Relaxed surfaces of ThNi2P2 (P4/nmm)

Miller indices refer to the conventional cell with roughly a = 4.1 Å, c = 8.9 Å. A slab's termination, or an adsorbate's site, needn't be the most stable one. Unless it was free, the lattice is the bulk crystal's, which may come from another functional.

A (112) slab (16 Ni, 16 P and 8 Th atoms), relaxed in r2SCAN:
40
Lattice="5.8058 0 0 0 10.6802 0 0 0 24.2883" pbc="T T F"
P 1.624 2.169 8.115
P 4.182 2.169 8.115
P 0 9.203 8.08
Ni 0 3.633 8.224
Th 2.903 10.193 8.529
Th 2.903 4.845 8.632
Ni 1.255 7.488 8.855
Ni 4.551 7.488 8.855
Ni 0 0.66 9.082
P 0 5.652 9.106
Ni 2.903 2.223 10.048
P 2.903 7.69 10.333
P 1.45 0.643 10.812
P 4.356 0.643 10.812
Th 0 3.248 10.925
Ni 1.447 5.962 10.957
Ni 4.359 5.962 10.957
Th 0 8.677 11.089
P 2.903 4.167 11.471
Ni 2.903 9.673 11.602
Ni 0 0.641 12.686
P 0 6.147 12.817
Th 2.903 1.637 13.199
Ni 1.456 4.352 13.331
Ni 4.35 4.352 13.331
Th 2.903 7.066 13.363
P 1.453 9.671 13.476
P 4.353 9.671 13.476
P 0 2.625 13.955
Ni 0 8.091 14.241
P 2.903 4.662 15.182
Ni 2.903 9.655 15.207
Ni 1.648 2.826 15.433
Ni 4.158 2.826 15.433
Th 0 5.469 15.656
Th 0 0.121 15.759
Ni 2.903 6.681 16.065
P 2.903 1.112 16.209
P 1.279 8.146 16.173
P 4.527 8.146 16.173

A (112) slab with H added as an adsorbate (1 H, 32 Ni, 32 P and 16 Th atoms), relaxed in r2SCAN with the first 40 atoms held:
81
Lattice="-11.6116 0 0 -5.8058 -10.6802 0 0 0 24.2883" pbc="T T F"
P -11.612 -1.478 6.83
P -5.806 -1.478 6.83
P -15.794 -8.512 6.865
P -13.235 -8.512 6.865
P -9.988 -8.512 6.865
P -7.429 -8.512 6.865
Ni -11.612 -7.047 6.974
Ni -5.806 -7.047 6.974
Th -8.709 -0.487 7.279
Th -2.903 -0.487 7.279
Th -14.515 -5.835 7.382
Th -8.709 -5.835 7.382
Ni -12.867 -3.192 7.605
Ni -10.356 -3.192 7.605
Ni -7.061 -3.192 7.605
Ni -4.551 -3.192 7.605
Ni -11.612 -10.021 7.832
Ni -5.806 -10.021 7.832
P -11.612 -5.028 7.856
P -5.806 -5.028 7.856
Ni -14.515 -8.457 8.798
Ni -8.709 -8.457 8.798
P -8.709 -2.991 9.083
P -2.903 -2.991 9.083
P -15.968 -10.037 9.562
P -13.061 -10.037 9.562
P -10.162 -10.037 9.562
P -7.256 -10.037 9.562
Th -11.612 -7.432 9.675
Th -5.806 -7.432 9.675
Ni -13.058 -4.718 9.707
Ni -10.165 -4.718 9.707
Ni -7.253 -4.718 9.707
Ni -4.359 -4.718 9.707
Th -11.612 -2.003 9.839
Th -5.806 -2.003 9.839
P -14.515 -6.513 10.221
P -8.709 -6.513 10.221
Ni -8.709 -1.007 10.352
Ni -2.903 -1.007 10.352
Ni -5.806 -10.074 11.43
Ni -11.612 -10.019 11.436
P -11.612 -4.544 11.573
P -5.806 -4.53 11.582
Th -14.539 -9.033 11.968
Th -8.684 -9.033 11.968
Ni -13.107 -6.34 12.093
Ni -10.116 -6.34 12.093
Ni -7.274 -6.337 12.098
Ni -4.337 -6.337 12.098
Th -8.706 -3.619 12.12
Th -2.906 -3.619 12.12
P -10.161 -1.02 12.222
P -7.266 -0.99 12.22
P -4.346 -0.99 12.22
P -1.451 -1.02 12.222
P -5.806 -8.079 12.574
P -11.612 -8.051 12.734
Ni -11.612 -2.591 12.984
Ni -5.806 -2.554 12.997
P -14.573 -6.029 13.967
P -8.65 -6.029 13.967
Ni -8.731 -1.004 13.953
Ni -2.881 -1.004 13.953
Ni -13.345 -7.858 14.157
Ni -9.878 -7.858 14.157
Ni -7.231 -7.816 14.319
Ni -4.381 -7.816 14.319
Th -11.612 -5.238 14.392
Th -11.612 -10.553 14.5
Th -5.806 -10.526 14.535
Th -5.806 -5.134 14.46
Ni -8.753 -3.994 14.814
Ni -2.858 -3.994 14.814
P -14.554 -9.56 14.949
P -8.67 -9.56 14.949
P -12.84 -2.538 14.944
P -10.383 -2.538 14.944
P -7.158 -2.495 14.889
P -4.453 -2.495 14.889
H -5.806 -7.57 15.25
